Relaxed point defects in Li2PdBr4 (Cmce)

Each is one defect in a periodic cell, named by the atoms that it adds and removes. Nearby atoms may have rearranged, and its site needn't be the most stable one. Unless it was free, the lattice is the bulk crystal's, which may come from another functional.

Se in place of one Br atom (Br31Li16Pd8Se, charge +1), relaxed in r2SCAN+rVV10:
56
Lattice="0 7.8616 -7.8669 0 7.8616 7.8669 10.3709 7.8616 0" pbc="T T T"
Br 5.187 13.554 -6.086
Li 2.692 9.764 -5.877
Li 7.737 13.795 -5.901
Br 0.003 5.819 -5.656
Se 0.003 9.257 -5.632
Pd 0.003 11.505 -4.22
Br 2.454 11.689 -4.032
Br 2.81 7.814 -3.882
Br 7.903 11.83 -3.934
Pd 10.369 11.886 -3.911
Br 7.561 15.678 -3.886
Br 0.004 9.921 -2.185
Br 10.37 10.129 -2.147
Br 5.109 13.914 -2.147
Li 7.752 9.843 -2.001
Li 7.753 17.645 -1.955
Li 2.643 5.868 -1.934
Li 2.624 9.784 -1.95
Li 7.731 13.73 -1.935
Li 2.548 13.771 -1.927
Br 0.001 6.099 -1.777
Br 5.178 10.012 -1.766
Br 5.197 17.878 -1.766
Br 2.736 3.928 0.003
Pd 0.002 7.851 0.011
Br 2.473 7.852 0.01
Br 2.683 11.815 -0.007
Pd 5.167 11.78 0.009
Br 7.642 11.785 -0.006
Br 7.903 15.721 0.013
Pd 5.209 19.637 0.014
Br 7.691 19.676 -0.016
Br 7.89 8.013 0.06
Pd 10.367 8.143 0.089
Br 2.472 15.87 0.061
Br 0.002 9.647 1.778
Br 5.188 13.559 1.773
Li 7.752 13.779 1.947
Br 0.004 5.535 1.963
Li 2.623 5.922 1.952
Li 7.677 9.758 1.988
Li 2.573 9.855 1.974
Li 2.639 13.794 1.969
Li 7.801 17.718 1.975
Br 5.114 9.619 2.201
Br 5.259 17.475 2.195
Br 7.924 11.678 3.831
Br 2.465 11.832 3.932
Br 7.745 15.695 3.941
Br 2.624 7.828 3.952
Pd 5.099 7.825 3.96
Pd 5.27 15.687 3.96
Br 5.26 13.91 5.716
Li 2.618 9.843 5.869
Li 7.819 13.772 5.932
Br 10.368 14.102 6.221

Se in place of one Br atom (Br31Li16Pd8Se, atomic moments summing to 0.7 μB), loosely relaxed in r2SCAN+rVV10:
56
Lattice="0 7.8616 -7.8669 0 7.8616 7.8669 10.3709 7.8616 0" pbc="T T T"
Br 0.055 9.638 -6.092
Br 5.178 13.555 -6.084
Li 7.779 13.808 -5.927
Li 2.597 9.947 -5.792
Br 10.359 13.567 -5.695
Br 2.701 7.862 -3.927
Br 2.486 11.792 -3.939
Br 7.866 11.795 -3.93
Pd 10.345 11.795 -3.935
Br 7.652 15.731 -3.929
Br 5.183 6.092 -2.165
Br 10.369 17.876 -2.171
Li 2.595 13.635 -2.083
Br 5.152 14.003 -2.118
Li 2.589 5.855 -1.983
Li 2.592 9.786 -1.95
Li 7.774 13.73 -1.97
Li 7.772 17.676 -1.968
Li 7.779 9.781 -1.947
Br 5.179 10.032 -1.789
Br 0.057 13.944 -1.783
Br 10.367 13.945 -1.768
Br 2.706 3.924 0.012
Pd 5.181 3.937 -0.006
Pd -0.001 7.863 -0.002
Br 2.477 7.86 -0.005
Br 7.896 7.864 -0.004
Br 2.707 11.804 -0.011
Pd 5.183 11.79 -0.001
Br 7.663 11.788 -0.002
Pd 0.085 15.722 -0.004
Se 2.421 15.722 -0.004
Br 7.893 15.726 0.001
Br 7.661 19.656 -0.006
Br 5.188 13.538 1.788
Br 10.366 17.503 1.766
Li 2.592 5.936 1.945
Li 7.791 9.811 1.933
Li 2.568 13.852 1.903
Li 2.589 9.867 1.978
Li 7.771 13.769 1.966
Li 7.774 17.72 1.969
Br 5.157 17.45 2.115
Br 5.184 9.635 2.161
Br 10.369 13.569 2.163
Br 2.699 7.859 3.927
Pd 5.173 7.88 3.944
Br 2.453 11.797 3.929
Br 7.898 11.789 3.933
Pd 10.369 11.791 3.928
Pd 5.175 15.709 3.919
Br 7.654 15.723 3.918
Br 10.359 17.881 5.689
Li 7.791 13.771 5.926
Li 2.569 9.735 5.959
Br 5.189 10.05 6.073

Se in place of one Br atom (Br63Li32Pd16Se, charge -1), relaxed in r2SCAN+rVV10:
112
Lattice="10.3709 -7.8616 7.8669 -10.3709 -7.8616 7.8669 10.3709 -7.8616 -7.8669" pbc="T T T"
Br 10.37 -9.975 -5.693
Pd 5.185 -7.861 -3.927
Br 7.662 -7.852 -3.932
Br 5.187 -9.637 -2.172
Li 2.596 -9.874 -1.952
Li 7.779 -9.839 -1.979
Li 12.964 -9.842 -1.978
Li 7.782 -5.912 -1.982
Li 2.584 -13.791 -1.92
Li 18.155 -13.788 -1.921
Br 5.19 -13.556 -1.762
Br 15.55 -13.556 -1.762
Br 10.371 -9.639 -1.762
Br 5.186 -5.707 -1.757
Br 2.493 -15.697 0.03
Br 18.245 -15.695 0.03
Br 2.711 -11.799 0.015
Pd 5.189 -11.783 -0.005
Br 7.676 -11.792 -0.005
Br 13.065 -11.792 -0.004
Br 2.479 -7.863 -0.001
Br 7.892 -7.86 0.003
Pd 10.371 -7.86 -0.002
Br 2.708 -3.931 -0.004
Pd 5.186 -3.936 0.003
Pd -0.001 -15.66 0.058
Br 10.37 -13.96 1.754
Se -0.001 -13.891 1.754
Br 5.187 -10.015 1.753
Br 0 -6.084 1.753
Li 2.585 -17.636 1.948
Li 18.155 -17.631 1.947
Li 7.786 -17.676 1.972
Li 12.955 -17.678 1.974
Li -2.511 -13.765 1.961
Li 2.508 -13.766 1.963
Li 7.766 -13.752 1.96
Li 12.973 -13.756 1.961
Li -2.59 -9.837 1.973
Li 2.591 -9.836 1.97
Li 7.78 -9.821 1.968
Li 2.592 -5.875 1.967
Br 5.178 -13.945 2.181
Br 15.563 -13.944 2.182
Br 0.001 -10.025 2.17
Br 10.371 -10.04 2.153
Br 5.183 -6.096 2.173
Br 2.711 -15.716 3.936
Pd 5.188 -15.724 3.939
Br 7.672 -15.732 3.934
Br 13.072 -15.734 3.935
Br -2.482 -11.788 3.94
Pd 0.001 -11.844 3.884
Br 2.484 -11.791 3.938
Br 7.887 -11.808 3.917
Pd 10.37 -11.815 3.91
Br 12.854 -11.809 3.916
Br -2.712 -7.861 3.93
Br 2.711 -7.862 3.932
Pd 5.19 -7.863 3.934
Br 7.667 -7.861 3.934
Br -2.483 -3.919 3.914
Pd -0.001 -3.919 3.909
Br 2.48 -3.922 3.914
Br 10.369 -21.43 5.734
Br 5.186 -17.5 5.695
Br 0.001 -13.572 5.687
Br 10.372 -13.59 5.67
Br -5.197 -9.634 5.69
Br 5.197 -9.635 5.69
Br -0.002 -5.706 5.676
Li 7.778 -17.727 5.909
Li 2.592 -13.777 5.884
Li 7.782 -13.769 5.884
Li 12.962 -13.77 5.883
Li -2.591 -9.847 5.894
Li 2.59 -9.85 5.894
Li 7.823 -9.815 5.921
Li 12.917 -9.817 5.922
Li -2.589 -5.902 5.899
Li 2.585 -5.905 5.901
Br 10.372 -17.5 6.106
Br 5.187 -13.569 6.109
Br 10.37 -9.657 6.101
Br -0.001 -9.643 6.087
Br 7.659 -19.661 7.882
Pd 5.181 -19.644 7.86
Br 2.479 -15.724 7.87
Br 7.891 -15.722 7.865
Pd 10.37 -15.727 7.865
Br -2.706 -11.799 7.868
Br 2.706 -11.8 7.868
Pd 5.185 -11.798 7.869
Br 7.663 -11.792 7.862
Br -2.484 -7.868 7.86
Pd -0.001 -7.87 7.855
Br 2.482 -7.87 7.86
Br 5.184 -17.875 9.618
Br 0 -13.952 9.634
Br -5.181 -10.025 9.631
Br 5.18 -10.025 9.629
Li 2.592 -17.684 9.835
Li -2.593 -13.741 9.843
Li 2.592 -13.744 9.843
Li 7.777 -13.732 9.831
Br 5.186 -13.957 10.04
Br 0 -10.031 10.037
Br 2.702 -15.724 11.802
Pd 5.179 -15.724 11.801
Br -2.483 -11.81 11.812
Pd 0 -11.814 11.812
Br 2.482 -11.813 11.812
